Relaxed structures: I4/mmm In(101) on F-43m BAs(111)B

4 cells of In(101) on 4 of BAs(111)B, with [1-1-1] along [10-1]; the film is strained by +2.2% and +1.6% in the plane and −3.2% along its normal. The learned potential PET-MAD placed the film on the substrate, for up to three pairs of terminations. DFT then relaxed up to 6 Å on each side of the interface, with the rest of the substrate held and the rest of the film rigid, and the same atoms of each slab alone.

The interface (As32B32In20), relaxed in r2SCAN+rVV10:
84
Lattice="6.7606 0 0 -3.3803 5.8548 0 0 0 46.08" pbc="T T F"
B 1.694 1.057 6.54
B 0.07 3.866 6.538
B 3.316 3.871 6.541
As -0.113 1.885 6.682
As 3.495 1.893 6.68
As -1.687 4.883 6.741
As 1.692 5.016 6.68
B -0.004 1.949 8.829
B 3.39 1.949 8.83
B 1.693 4.89 8.829
B -1.687 4.881 8.887
As -0.001 0.005 9.536
As 3.387 0.005 9.535
As -1.688 2.926 9.535
As 1.693 2.931 9.521
B 0 0 11.593
B 3.38 0 11.593
B -1.69 2.927 11.593
B 1.69 2.927 11.593
As 1.69 0.976 12.283
As 5.07 0.976 12.283
As 0 3.903 12.283
As 3.38 3.903 12.283
B 1.69 0.976 14.353
B 5.07 0.976 14.353
B 0 3.903 14.353
B 3.38 3.903 14.353
As 0 1.952 15.043
As 3.38 1.952 15.043
As -1.69 4.879 15.043
As 1.69 4.879 15.043
B 0 1.952 17.113
B 3.38 1.952 17.113
B -1.69 4.879 17.113
B 1.69 4.879 17.113
As 0 0 17.803
As 3.38 0 17.803
As -1.69 2.927 17.803
As 1.69 2.927 17.803
B 0 0 19.873
B 3.38 0 19.873
B -1.69 2.927 19.873
B 1.69 2.927 19.873
As 1.69 0.976 20.563
As 5.07 0.976 20.563
As 0 3.903 20.563
As 3.38 3.903 20.563
B 1.684 0.975 22.623
B 5.057 0.973 22.641
B 0 3.902 22.624
B 3.379 3.902 22.632
As -0.008 1.948 23.299
As 3.36 1.955 23.338
As -1.687 4.879 23.309
As 1.69 4.872 23.329
B -0.033 1.935 25.345
B 3.341 1.956 25.433
B -1.696 4.878 25.37
B 1.684 4.877 25.409
As 5.049 2.924 26.048
As 3.377 0.001 26.081
As 1.613 2.922 26.122
As -3.372 5.853 26.085
B 1.261 2.875 28.181
In 0.867 0.504 28.683
In -1.069 2.985 28.655
In 0.599 5.693 28.749
In 2.982 3.67 29.457
In 5.137 2.721 31.73
In -0.055 5.654 31.721
In 3.317 5.803 31.69
In 1.697 2.664 31.935
In 0.103 1.862 34.404
In 3.483 1.862 34.404
In -1.587 4.789 34.404
In 1.793 4.789 34.404
In 1.813 0.889 36.951
In 5.194 0.889 36.951
In 0.123 3.817 36.951
In 3.503 3.817 36.951
In -1.548 2.854 39.598
In 1.832 2.854 39.598
In -3.238 5.782 39.598
In 0.142 5.782 39.598

The strained slab of I4/mmm In(101) alone (In20), relaxed in r2SCAN+rVV10:
20
Lattice="6.7606 0 0 -3.3803 5.8548 0 0 0 24" pbc="T T F"
In 1.487 0.872 6.814
In 4.867 0.872 6.814
In -0.203 3.799 6.814
In 3.177 3.799 6.814
In 1.492 2.834 9.429
In 4.872 2.834 9.429
In -0.198 5.761 9.429
In 3.182 5.761 9.429
In -0.186 1.868 11.994
In 3.194 1.868 11.994
In -1.876 4.795 11.994
In 1.504 4.795 11.994
In 1.524 0.895 14.541
In 4.905 0.895 14.541
In -0.166 3.823 14.541
In 3.215 3.823 14.541
In 1.543 2.86 17.188
In 4.923 2.86 17.188
In -0.147 5.788 17.188
In 3.233 5.788 17.188

The interface (As32B32In20), relaxed in r2SCAN+rVV10:
84
Lattice="6.7606 0 0 -3.3803 5.8548 0 0 0 48" pbc="T T F"
As -1.674 2.947 6.546
B 3.572 2.063 8.011
B -0.211 2.083 8.05
B -1.692 4.636 8.091
B 1.7 4.904 8.308
As 3.367 0.016 8.54
As 1.701 2.938 8.542
As 0.039 0.035 8.56
As 5.035 2.926 9.192
B 3.381 0.011 10.743
B 0.003 0.011 10.757
B 1.686 2.923 10.764
B -1.682 2.917 11.096
As 5.068 0.943 11.53
As 1.698 0.974 11.47
As 0.018 3.933 11.526
As 3.363 3.914 11.525
B 1.69 0.976 13.587
B 5.07 0.976 13.587
B 0 3.903 13.587
B 3.38 3.903 13.587
As 0 1.952 14.277
As 3.38 1.952 14.277
As -1.69 4.879 14.277
As 1.69 4.879 14.277
B 0 1.952 16.347
B 3.38 1.952 16.347
B -1.69 4.879 16.347
B 1.69 4.879 16.347
As 0 0 17.037
As 3.38 0 17.037
As -1.69 2.927 17.037
As 1.69 2.927 17.037
B 0 0 19.107
B 3.38 0 19.107
B -1.69 2.927 19.107
B 1.69 2.927 19.107
As 1.69 0.976 19.797
As 5.07 0.976 19.797
As 0 3.903 19.797
As 3.38 3.903 19.797
B 1.69 0.976 21.867
B 5.07 0.976 21.867
B 0 3.903 21.867
B 3.38 3.903 21.867
As 0 1.952 22.557
As 3.38 1.952 22.557
As -1.69 4.879 22.557
As 1.69 4.879 22.557
B 3.38 1.951 24.521
B -0.001 1.95 24.671
B -1.692 4.879 24.672
B 1.69 4.879 24.672
As 6.76 0 25.349
As 3.379 0.05 25.322
As 1.732 2.901 25.32
As 5.026 2.902 25.322
B 3.379 0.846 27.238
B 2.417 2.503 27.236
B 4.334 2.507 27.238
B 3.379 5.854 27.401
As 1.623 0.935 28.273
As 5.137 0.942 28.273
As 3.37 3.979 28.271
In 4.986 0.917 31.004
In 1.713 1.116 31.002
In 3.447 3.808 30.996
In -0.032 3.917 31.138
In -3.333 5.818 33.561
In 3.386 0.018 33.774
In -1.662 2.882 33.776
In 1.71 2.945 33.781
In -0.016 1.968 36.389
In 3.364 1.968 36.389
In -1.706 4.896 36.389
In 1.674 4.896 36.389
In 1.694 0.996 38.936
In 5.075 0.996 38.936
In 0.004 3.923 38.936
In 3.384 3.923 38.936
In 0.023 0.033 41.583
In 3.403 0.033 41.583
In -1.667 2.961 41.583
In 1.713 2.961 41.583
